Relaxed surfaces of PtTe5 (P2/m)

Miller indices refer to the conventional cell with roughly a = 5.2 Å, b = 4.2 Å, c = 8.3 Å, beta = 90.2°. A slab's termination, or an adsorbate's site, needn't be the most stable one. Unless it was free, the lattice is the bulk crystal's, which may come from another functional.

A (001) slab (4 Pt and 20 Te atoms), relaxed in RPBE:
24
Lattice="5.3264 0 0 0 8.3931 0 0 0 31.3998" pbc="T T F"
Te 5.071 2.098 7.626
Te 4.047 4.289 9.031
Te 4.047 8.3 9.031
Te 1.586 2.098 10.482
Te 1.526 6.295 10.486
Pt 0.01 0.021 11.431
Pt 0.01 4.176 11.431
Te 3.763 6.295 12.334
Te 3.813 2.098 12.388
Te 1.338 0.042 13.819
Te 1.338 4.154 13.819
Te 0.163 6.295 15.488
Te 0.01 2.098 15.911
Te 4.161 4.239 17.581
Te 4.161 8.351 17.581
Te 1.687 6.295 19.012
Te 1.736 2.098 19.066
Pt 0.163 4.218 19.969
Pt 0.163 8.372 19.969
Te 3.974 2.098 20.914
Te 3.913 6.295 20.918
Te 1.452 0.093 22.368
Te 1.452 4.104 22.368
Te 0.429 6.295 23.774

A (001) slab with O added as an adsorbate (1 O, 8 Pt and 40 Te atoms), relaxed in RPBE with the first 26 atoms held:
49
Lattice="5.3264 8.3931 0 -5.3264 8.3931 0 0 0 31.3998" pbc="T T F"
Te -0.256 2.098 6.376
Te -0.256 10.491 6.376
Te -1.279 4.289 7.781
Te -1.279 8.3 7.781
Te 4.047 8.3 7.781
Te -1.279 12.683 7.781
Te -3.8 6.295 9.236
Te 1.526 6.295 9.236
Te -3.74 10.491 9.232
Te 1.586 10.491 9.232
Pt 0.01 0.021 10.181
Pt 0.01 4.176 10.181
Pt 0.01 8.414 10.181
Pt 0.01 12.569 10.181
Te -1.563 6.295 11.084
Te 3.763 6.295 11.084
Te -1.514 10.491 11.138
Te 3.813 10.491 11.138
Te 1.338 4.154 12.569
Te -3.988 8.435 12.569
Te 1.338 8.435 12.569
Te 1.338 12.548 12.569
Te 0.163 6.295 14.238
Te 0.163 14.688 14.238
Te 0.01 2.098 14.661
Te 0.01 10.491 14.661
Te -1.172 4.248 16.314
Te -1.147 8.346 16.321
Te -1.178 12.624 16.336
Te 4.191 8.367 16.374
Te 1.659 6.261 17.706
Te 1.713 10.493 17.767
Te -3.678 6.32 17.862
Te -3.599 10.412 17.93
Pt 0.153 4.218 18.693
Pt 0.196 8.36 18.703
Pt 0.145 12.59 18.729
Pt -5.236 8.357 18.856
Te 3.886 10.564 19.647
Te 3.831 6.239 19.664
Te -1.368 6.317 19.695
Te -1.297 10.477 19.694
Te 1.465 4.072 21.073
Te 1.496 8.428 21.111
O -2.499 8.088 21.22
Te 1.385 12.507 21.161
Te -4.332 8.476 21.391
Te 0.459 6.241 22.525
Te 0.055 14.443 22.661

A (001) slab with O added as an adsorbate (1 O, 8 Pt and 40 Te atoms), relaxed in RPBE with the first 26 atoms held:
49
Lattice="5.3264 8.3931 0 -5.3264 8.3931 0 0 0 31.3998" pbc="T T F"
Te -0.256 2.098 6.376
Te -0.256 10.491 6.376
Te -1.279 4.289 7.781
Te -1.279 8.3 7.781
Te 4.047 8.3 7.781
Te -1.279 12.683 7.781
Te -3.8 6.295 9.236
Te 1.526 6.295 9.236
Te -3.74 10.491 9.232
Te 1.586 10.491 9.232
Pt 0.01 0.021 10.181
Pt 0.01 4.176 10.181
Pt 0.01 8.414 10.181
Pt 0.01 12.569 10.181
Te -1.563 6.295 11.084
Te 3.763 6.295 11.084
Te -1.514 10.491 11.138
Te 3.813 10.491 11.138
Te 1.338 4.154 12.569
Te -3.988 8.435 12.569
Te 1.338 8.435 12.569
Te 1.338 12.548 12.569
Te 0.163 6.295 14.238
Te 0.163 14.688 14.238
Te 0.01 2.098 14.661
Te 0.01 10.491 14.661
Te -1.124 8.365 16.327
Te -1.121 4.201 16.387
Te 4.163 8.35 16.37
Te -1.117 12.63 16.353
Te 1.735 6.314 17.726
Te -3.614 6.297 17.785
Te -3.561 10.497 17.862
Te 1.846 10.516 17.853
Pt 0.226 8.383 18.7
Pt 0.212 12.613 18.75
Pt 0.238 4.214 18.767
Pt -5.135 8.345 18.769
Te -1.336 6.295 19.646
Te 3.904 6.265 19.694
Te -1.29 10.493 19.655
Te -1.303 2.065 19.798
Te 1.628 4.247 21.104
Te 1.52 8.549 21.091
Te -3.997 8.471 21.179
Te 1.445 12.555 21.18
O 0.271 1.501 21.833
Te 0.518 6.353 22.537
Te 0.205 14.587 22.622

A (001) slab (8 Pt and 40 Te atoms), relaxed in RPBE with the first 26 atoms held:
48
Lattice="5.3264 8.3931 0 -5.3264 8.3931 0 0 0 31.3998" pbc="T T F"
Te -0.256 2.098 6.376
Te -0.256 10.491 6.376
Te -1.279 4.289 7.781
Te -1.279 8.3 7.781
Te 4.047 8.3 7.781
Te -1.279 12.683 7.781
Te -3.8 6.295 9.236
Te 1.526 6.295 9.236
Te -3.74 10.491 9.232
Te 1.586 10.491 9.232
Pt 0.01 0.021 10.181
Pt 0.01 4.176 10.181
Pt 0.01 8.414 10.181
Pt 0.01 12.569 10.181
Te -1.563 6.295 11.084
Te 3.763 6.295 11.084
Te -1.514 10.491 11.138
Te 3.813 10.491 11.138
Te 1.338 4.154 12.569
Te -3.988 8.435 12.569
Te 1.338 8.435 12.569
Te 1.338 12.548 12.569
Te 0.163 6.295 14.238
Te 0.163 14.688 14.238
Te 0.01 2.098 14.661
Te 0.01 10.491 14.661
Te -1.165 4.235 16.329
Te -1.165 8.36 16.328
Te 4.155 8.36 16.329
Te -1.169 12.632 16.328
Te -3.659 6.299 17.769
Te 1.671 6.301 17.766
Te -3.607 10.496 17.832
Te 1.722 10.498 17.832
Pt 0.15 4.225 18.727
Pt -5.18 8.377 18.725
Pt 0.15 8.377 18.727
Pt 0.145 12.616 18.726
Te -1.431 6.303 19.666
Te 3.896 6.3 19.665
Te -1.363 10.496 19.671
Te 3.966 10.498 19.672
Te 1.436 4.118 21.131
Te -3.895 8.481 21.124
Te 1.439 8.487 21.129
Te 1.428 12.512 21.13
Te 0.41 6.304 22.539
Te 0.395 14.697 22.539

A (001) slab with O2H added as an adsorbate (1 H, 2 O, 8 Pt and 40 Te atoms), relaxed in RPBE with the first 26 atoms held:
51
Lattice="5.3264 8.3931 0 -5.3264 8.3931 0 0 0 31.3998" pbc="T T F"
Te -0.256 2.098 6.376
Te -0.256 10.491 6.376
Te -1.279 4.289 7.781
Te -1.279 8.3 7.781
Te 4.047 8.3 7.781
Te -1.279 12.683 7.781
Te -3.8 6.295 9.236
Te 1.526 6.295 9.236
Te -3.74 10.491 9.232
Te 1.586 10.491 9.232
Pt 0.01 0.021 10.181
Pt 0.01 4.176 10.181
Pt 0.01 8.414 10.181
Pt 0.01 12.569 10.181
Te -1.563 6.295 11.084
Te 3.763 6.295 11.084
Te -1.514 10.491 11.138
Te 3.813 10.491 11.138
Te 1.338 4.154 12.569
Te -3.988 8.435 12.569
Te 1.338 8.435 12.569
Te 1.338 12.548 12.569
Te 0.163 6.295 14.238
Te 0.163 14.688 14.238
Te 0.01 2.098 14.661
Te 0.01 10.491 14.661
Te -1.165 4.227 16.32
Te -1.133 8.356 16.357
Te 4.158 8.372 16.352
Te -1.152 12.639 16.367
Te 1.703 6.26 17.745
Te -3.635 6.268 17.794
Te 1.752 10.448 17.807
Te -3.57 10.456 17.789
Pt 0.179 4.196 18.701
Pt -5.155 8.376 18.735
Pt 0.182 12.56 18.736
Pt 0.196 8.342 18.754
Te -1.336 2.117 19.645
Te -1.41 6.266 19.67
Te 3.848 6.354 19.714
Te -1.362 10.489 19.65
Te 1.46 4.002 21.107
Te 1.519 8.323 21.113
Te -3.885 8.466 21.141
Te 1.508 12.491 21.107
O -0.088 9.262 22.244
Te 0.389 14.672 22.505
Te 0.432 6.097 22.57
H 0.634 10.788 23.115
O 0.419 9.885 23.449

A (001) slab with O2H added as an adsorbate (1 H, 2 O, 8 Pt and 40 Te atoms), relaxed in RPBE with the first 26 atoms held:
51
Lattice="5.3264 8.3931 0 -5.3264 8.3931 0 0 0 31.3998" pbc="T T F"
Te -0.256 2.098 6.376
Te -0.256 10.491 6.376
Te -1.279 4.289 7.781
Te -1.279 8.3 7.781
Te 4.047 8.3 7.781
Te -1.279 12.683 7.781
Te -3.8 6.295 9.236
Te 1.526 6.295 9.236
Te -3.74 10.491 9.232
Te 1.586 10.491 9.232
Pt 0.01 0.021 10.181
Pt 0.01 4.176 10.181
Pt 0.01 8.414 10.181
Pt 0.01 12.569 10.181
Te -1.563 6.295 11.084
Te 3.763 6.295 11.084
Te -1.514 10.491 11.138
Te 3.813 10.491 11.138
Te 1.338 4.154 12.569
Te -3.988 8.435 12.569
Te 1.338 8.435 12.569
Te 1.338 12.548 12.569
Te 0.163 6.295 14.238
Te 0.163 14.688 14.238
Te 0.01 2.098 14.661
Te 0.01 10.491 14.661
Te 4.18 8.327 16.244
Te -1.13 4.207 16.358
Te -1.133 8.344 16.359
Te -1.125 12.641 16.365
Te 1.715 6.259 17.782
Te 1.775 10.472 17.847
Te -3.633 6.327 17.864
Te -3.577 10.422 17.907
Pt 0.208 8.342 18.743
Pt -5.17 8.358 18.74
Pt 0.203 4.181 18.757
Pt 0.206 12.6 18.759
Te -1.351 6.26 19.707
Te 3.975 6.31 19.707
Te 4.029 10.435 19.692
Te -1.292 10.471 19.7
Te 1.516 8.41 21.138
Te 1.487 4.062 21.161
Te 1.467 12.504 21.174
Te -3.821 8.547 21.467
Te 0.456 6.238 22.554
Te 0.393 14.633 22.608
O -2.928 9.243 23.322
H -1.045 9.536 23.352
O -1.578 8.766 23.633

A (001) slab (2 Pt and 10 Te atoms), relaxed in r2SCAN+rVV10 with the first 4 atoms held:
12
Lattice="4.1152 0 0 0 5.1393 0 0 0 29.0423" pbc="T T F"
Te 2.058 3.626 12.217
Te 0 1.298 13.645
Te 2.058 5.052 15.398
Te 0 3.667 17.151
Te 2.058 5.12 7.372
Te 0 3.767 8.941
Te 2.058 1.586 10.257
Pt 0 5.112 11.255
Te 2.058 1.407 18.551
Pt 0 5.04 19.432
Te 2.058 3.518 20.547
Te 0 1.217 21.722
